Relaxed structures from a DFT study of the reaction Si (second layer) + Ge (top layer) → Si (top layer) + Ge (second layer) (direct exchange between the top two layers; the two bonded atoms swap places directly, with no adatom or vacancy to help) on clean Si(001)-2×1, with its top layer of Ge

They can include metastable forms and reference structures, such as a clean host or a free molecule. Learned potentials proposed many of the starting structures, and made any amorphous part.

A slab (Ge16H32Si96), relaxed in r2SCAN+rVV10 with the first 64 atoms held:
144
Lattice="15.3748 0 0 0 15.3748 0 0 0 22.5" pbc="T T F"
H 1.922 0.789 6
H 5.766 0.789 6
H 9.609 0.789 6
H 13.453 0.789 6
H 1.922 3.055 6
H 5.766 3.055 6
H 9.609 3.055 6
H 13.453 3.055 6
H 1.922 4.633 6
H 5.766 4.633 6
H 9.609 4.633 6
H 13.453 4.633 6
H 1.922 6.899 6
H 5.766 6.899 6
H 9.609 6.899 6
H 13.453 6.899 6
H 1.922 8.476 6
H 5.766 8.476 6
H 9.609 8.476 6
H 13.453 8.476 6
H 1.922 10.742 6
H 5.766 10.742 6
H 9.609 10.742 6
H 13.453 10.742 6
H 1.922 12.32 6
H 5.766 12.32 6
H 9.609 12.32 6
H 13.453 12.32 6
H 1.922 14.586 6
H 5.766 14.586 6
H 9.609 14.586 6
H 13.453 14.586 6
Si 1.922 1.922 6.968
Si 5.766 1.922 6.968
Si 9.609 1.922 6.968
Si 13.453 1.922 6.968
Si 1.922 5.766 6.968
Si 5.766 5.766 6.968
Si 9.609 5.766 6.968
Si 13.453 5.766 6.968
Si 1.922 9.609 6.968
Si 5.766 9.609 6.968
Si 9.609 9.609 6.968
Si 13.453 9.609 6.968
Si 1.922 13.453 6.968
Si 5.766 13.453 6.968
Si 9.609 13.453 6.968
Si 13.453 13.453 6.968
Si 0 1.922 8.327
Si 3.844 1.922 8.327
Si 7.687 1.922 8.327
Si 11.531 1.922 8.327
Si 0 5.766 8.327
Si 3.844 5.766 8.327
Si 7.687 5.766 8.327
Si 11.531 5.766 8.327
Si 0 9.609 8.327
Si 3.844 9.609 8.327
Si 7.687 9.609 8.327
Si 11.531 9.609 8.327
Si 0 13.453 8.327
Si 3.844 13.453 8.327
Si 7.687 13.453 8.327
Si 11.531 13.453 8.327
Si 3.856 0 9.684
Si 7.635 0 9.684
Si 11.543 0 9.684
Si 15.323 0 9.684
Si 3.896 3.844 9.684
Si 7.675 3.844 9.683
Si 11.584 3.844 9.684
Si 15.362 3.844 9.684
Si 3.856 7.687 9.684
Si 7.635 7.687 9.684
Si 11.543 7.687 9.684
Si 15.322 7.687 9.684
Si 3.896 11.531 9.684
Si 7.675 11.531 9.683
Si 11.584 11.531 9.684
Si 15.362 11.531 9.684
Si 1.897 0.001 10.963
Si 9.585 -0.001 10.963
Si 1.947 3.845 10.963
Si 9.634 3.844 10.962
Si 1.897 7.688 10.963
Si 9.585 7.687 10.963
Si 1.947 11.532 10.963
Si 9.634 11.531 10.962
Si 5.74 0 11.119
Si 13.427 0 11.119
Si 5.792 3.844 11.119
Si 13.479 3.843 11.119
Si 5.74 7.687 11.119
Si 13.427 7.687 11.119
Si 5.792 11.531 11.119
Si 13.479 11.531 11.119
Si 1.922 1.923 12.299
Si 9.609 1.922 12.297
Si 1.922 5.766 12.3
Si 9.61 5.765 12.301
Si 1.922 9.611 12.299
Si 9.609 9.609 12.298
Si 1.922 13.454 12.3
Si 9.609 13.452 12.3
Si 5.766 1.922 12.514
Si 13.453 1.921 12.514
Si 5.766 5.765 12.514
Si 13.453 5.765 12.514
Si 5.766 9.609 12.514
Si 13.453 9.609 12.515
Si 5.765 13.453 12.514
Si 13.453 13.453 12.514
Si 0.073 1.791 13.791
Si 7.761 1.794 13.79
Si 3.771 2.051 13.791
Si 11.457 2.05 13.79
Si 3.771 5.635 13.792
Si 11.459 5.635 13.793
Si 0.073 5.893 13.792
Si 7.76 5.896 13.793
Si 0.073 9.478 13.791
Si 7.761 9.48 13.79
Si 3.77 9.738 13.791
Si 11.457 9.737 13.791
Si 3.771 13.323 13.792
Si 11.458 13.322 13.792
Si 0.073 13.581 13.792
Si 7.76 13.583 13.792
Ge 2.91 -0.001 14.6
Ge 10.595 -0.001 14.6
Ge 0.934 3.842 14.602
Ge 8.622 3.845 14.602
Ge 2.91 7.686 14.6
Ge 10.597 7.686 14.601
Ge 0.934 11.529 14.602
Ge 8.622 11.532 14.602
Ge 0.528 -0.001 15.403
Ge 8.214 0.001 15.402
Ge 3.317 3.843 15.404
Ge 11.005 3.842 15.403
Ge 0.528 7.686 15.403
Ge 8.214 7.689 15.403
Ge 3.317 11.53 15.404
Ge 11.005 11.529 15.404

A slab (Ge16H32Si96), relaxed in r2SCAN+rVV10 with the first 64 atoms held:
144
Lattice="15.3748 0 0 0 15.3748 0 0 0 22.5" pbc="T T F"
H 1.922 0.789 6
H 5.766 0.789 6
H 9.609 0.789 6
H 13.453 0.789 6
H 1.922 3.055 6
H 5.766 3.055 6
H 9.609 3.055 6
H 13.453 3.055 6
H 1.922 4.633 6
H 5.766 4.633 6
H 9.609 4.633 6
H 13.453 4.633 6
H 1.922 6.899 6
H 5.766 6.899 6
H 9.609 6.899 6
H 13.453 6.899 6
H 1.922 8.476 6
H 5.766 8.476 6
H 9.609 8.476 6
H 13.453 8.476 6
H 1.922 10.742 6
H 5.766 10.742 6
H 9.609 10.742 6
H 13.453 10.742 6
H 1.922 12.32 6
H 5.766 12.32 6
H 9.609 12.32 6
H 13.453 12.32 6
H 1.922 14.586 6
H 5.766 14.586 6
H 9.609 14.586 6
H 13.453 14.586 6
Si 1.922 1.922 6.968
Si 5.766 1.922 6.968
Si 9.609 1.922 6.968
Si 13.453 1.922 6.968
Si 1.922 5.766 6.968
Si 5.766 5.766 6.968
Si 9.609 5.766 6.968
Si 13.453 5.766 6.968
Si 1.922 9.609 6.968
Si 5.766 9.609 6.968
Si 9.609 9.609 6.968
Si 13.453 9.609 6.968
Si 1.922 13.453 6.968
Si 5.766 13.453 6.968
Si 9.609 13.453 6.968
Si 13.453 13.453 6.968
Si 0 1.922 8.327
Si 3.844 1.922 8.327
Si 7.687 1.922 8.327
Si 11.531 1.922 8.327
Si 0 5.766 8.327
Si 3.844 5.766 8.327
Si 7.687 5.766 8.327
Si 11.531 5.766 8.327
Si 0 9.609 8.327
Si 3.844 9.609 8.327
Si 7.687 9.609 8.327
Si 11.531 9.609 8.327
Si 0 13.453 8.327
Si 3.844 13.453 8.327
Si 7.687 13.453 8.327
Si 11.531 13.453 8.327
Si 3.899 0.001 9.686
Si 7.675 -0.001 9.682
Si 11.587 -0.001 9.68
Si 15.364 0 9.684
Si 3.853 3.842 9.683
Si 7.637 3.845 9.687
Si 11.54 3.843 9.686
Si 15.319 3.843 9.685
Si 3.893 7.688 9.684
Si 7.672 7.688 9.682
Si 11.585 7.689 9.681
Si 15.359 7.687 9.684
Si 3.858 11.531 9.685
Si 7.638 11.531 9.685
Si 11.546 11.531 9.682
Si 15.325 11.531 9.683
Si 1.948 0.001 10.964
Si 1.895 3.842 10.963
Si 9.584 3.844 10.973
Si 1.942 7.688 10.963
Si 9.633 7.693 10.954
Si 1.9 11.531 10.964
Si 9.59 11.53 10.963
Si 9.636 15.369 10.952
Si 5.795 0.004 11.124
Si 13.48 0 11.119
Si 5.736 3.84 11.117
Si 13.423 3.843 11.123
Si 5.788 7.691 11.118
Si 13.476 7.684 11.122
Si 5.743 11.531 11.121
Si 13.43 11.531 11.117
Si 1.923 1.922 12.302
Si 9.617 1.907 12.295
Si 1.908 5.765 12.298
Si 9.624 5.78 12.291
Si 1.923 9.609 12.3
Si 9.614 9.608 12.298
Si 1.925 13.453 12.3
Si 9.614 13.454 12.295
Si 5.77 1.927 12.525
Si 13.451 1.919 12.518
Si 5.726 5.765 12.502
Si 13.442 5.763 12.524
Si 5.768 9.609 12.519
Si 13.454 9.61 12.512
Si 5.769 13.455 12.516
Si 13.455 13.452 12.513
Si 3.771 1.794 13.798
Si 11.458 1.777 13.797
Si 0.073 2.048 13.793
Si 7.776 2.046 13.798
Si 0.065 5.634 13.794
Ge 7.737 5.634 13.824
Si 3.749 5.896 13.793
Si 11.447 5.9 13.802
Si 3.771 9.48 13.794
Si 11.463 9.478 13.792
Si 0.073 9.738 13.791
Si 7.769 9.744 13.79
Si 0.075 13.322 13.791
Si 7.768 13.329 13.787
Si 3.773 13.583 13.793
Si 11.461 13.582 13.79
Ge 2.9 3.842 14.606
Ge 10.576 3.832 14.578
Ge 0.93 7.686 14.602
Ge 2.911 11.532 14.603
Ge 10.598 11.53 14.596
Ge 0.936 15.373 14.602
Ge 8.632 15.37 14.618
Ge 8.64 7.716 14.652
Si 8.28 3.802 15.316
Ge 3.318 -0.001 15.408
Ge 0.518 3.841 15.407
Ge 3.312 7.688 15.409
Ge 11.035 7.696 15.424
Ge 0.527 11.53 15.405
Ge 8.217 11.538 15.403
Ge 11.019 15.365 15.418

A slab (Ge16H32Si96), relaxed in r2SCAN+rVV10 with the first 64 atoms held:
144
Lattice="15.3748 0 0 0 15.3748 0 0 0 22.5" pbc="T T F"
H 1.922 0.789 6
H 5.766 0.789 6
H 9.609 0.789 6
H 13.453 0.789 6
H 1.922 3.055 6
H 5.766 3.055 6
H 9.609 3.055 6
H 13.453 3.055 6
H 1.922 4.633 6
H 5.766 4.633 6
H 9.609 4.633 6
H 13.453 4.633 6
H 1.922 6.899 6
H 5.766 6.899 6
H 9.609 6.899 6
H 13.453 6.899 6
H 1.922 8.476 6
H 5.766 8.476 6
H 9.609 8.476 6
H 13.453 8.476 6
H 1.922 10.742 6
H 5.766 10.742 6
H 9.609 10.742 6
H 13.453 10.742 6
H 1.922 12.32 6
H 5.766 12.32 6
H 9.609 12.32 6
H 13.453 12.32 6
H 1.922 14.586 6
H 5.766 14.586 6
H 9.609 14.586 6
H 13.453 14.586 6
Si 1.922 1.922 6.968
Si 5.766 1.922 6.968
Si 9.609 1.922 6.968
Si 13.453 1.922 6.968
Si 1.922 5.766 6.968
Si 5.766 5.766 6.968
Si 9.609 5.766 6.968
Si 13.453 5.766 6.968
Si 1.922 9.609 6.968
Si 5.766 9.609 6.968
Si 9.609 9.609 6.968
Si 13.453 9.609 6.968
Si 1.922 13.453 6.968
Si 5.766 13.453 6.968
Si 9.609 13.453 6.968
Si 13.453 13.453 6.968
Si 0 1.922 8.327
Si 3.844 1.922 8.327
Si 7.687 1.922 8.327
Si 11.531 1.922 8.327
Si 0 5.766 8.327
Si 3.844 5.766 8.327
Si 7.687 5.766 8.327
Si 11.531 5.766 8.327
Si 0 9.609 8.327
Si 3.844 9.609 8.327
Si 7.687 9.609 8.327
Si 11.531 9.609 8.327
Si 0 13.453 8.327
Si 3.844 13.453 8.327
Si 7.687 13.453 8.327
Si 11.531 13.453 8.327
Si 3.899 0 9.685
Si 7.677 0.001 9.685
Si 11.584 0 9.684
Si 15.365 0 9.683
Si 3.856 3.843 9.684
Si 7.634 3.844 9.684
Si 11.542 3.843 9.684
Si 15.321 3.844 9.684
Si 3.891 7.689 9.681
Si 7.674 7.687 9.685
Si 11.584 7.688 9.683
Si 15.36 7.688 9.683
Si 3.858 11.531 9.685
Si 7.634 11.531 9.683
Si 11.545 11.531 9.683
Si 15.324 11.531 9.684
Si 1.948 0 10.963
Si 9.635 0.002 10.967
Si 1.896 3.843 10.962
Si 9.584 3.843 10.964
Si 1.943 7.688 10.963
Si 9.635 7.687 10.963
Si 1.899 11.531 10.964
Si 9.585 11.531 10.958
Si 5.794 0.002 11.122
Si 5.738 3.843 11.12
Si 13.426 3.844 11.12
Si 5.785 7.692 11.113
Si 13.478 7.686 11.119
Si 5.742 11.529 11.123
Si 13.428 11.529 11.119
Si 13.481 15.372 11.116
Si 1.925 1.922 12.299
Si 9.614 1.924 12.306
Si 1.91 5.765 12.297
Si 9.618 5.764 12.295
Si 1.923 9.609 12.301
Si 9.61 9.611 12.296
Si 1.925 13.453 12.3
Si 9.611 13.45 12.298
Si 5.771 1.924 12.522
Si 13.458 1.919 12.51
Si 5.732 5.773 12.5
Si 13.45 5.766 12.518
Si 5.77 9.606 12.519
Si 13.455 9.607 12.514
Si 5.769 13.453 12.517
Si 13.456 13.451 12.513
Si 3.772 1.794 13.794
Si 11.47 1.788 13.792
Si 0.076 2.048 13.79
Si 7.768 2.048 13.804
Si 0.068 5.634 13.794
Ge 7.733 5.672 13.841
Si 3.753 5.899 13.79
Si 11.452 5.887 13.79
Si 3.771 9.479 13.794
Si 11.458 9.484 13.787
Si 0.074 9.736 13.793
Si 7.767 9.717 13.803
Si 0.075 13.321 13.792
Si 7.765 13.316 13.794
Si 3.773 13.582 13.793
Si 11.461 13.579 13.789
Si 8.667 7.718 14.536
Ge 2.903 3.843 14.601
Ge 10.613 3.831 14.616
Ge 0.932 7.685 14.604
Ge 2.912 11.531 14.603
Ge 10.601 11.531 14.606
Ge 0.937 15.372 14.602
Ge 8.63 15.367 14.599
Ge 3.319 0 15.406
Ge 0.522 3.84 15.406
Ge 3.313 7.688 15.409
Ge 10.958 7.691 15.38
Ge 0.528 11.529 15.407
Ge 8.217 11.523 15.412
Ge 11.012 15.37 15.404
Ge 8.237 3.813 15.457
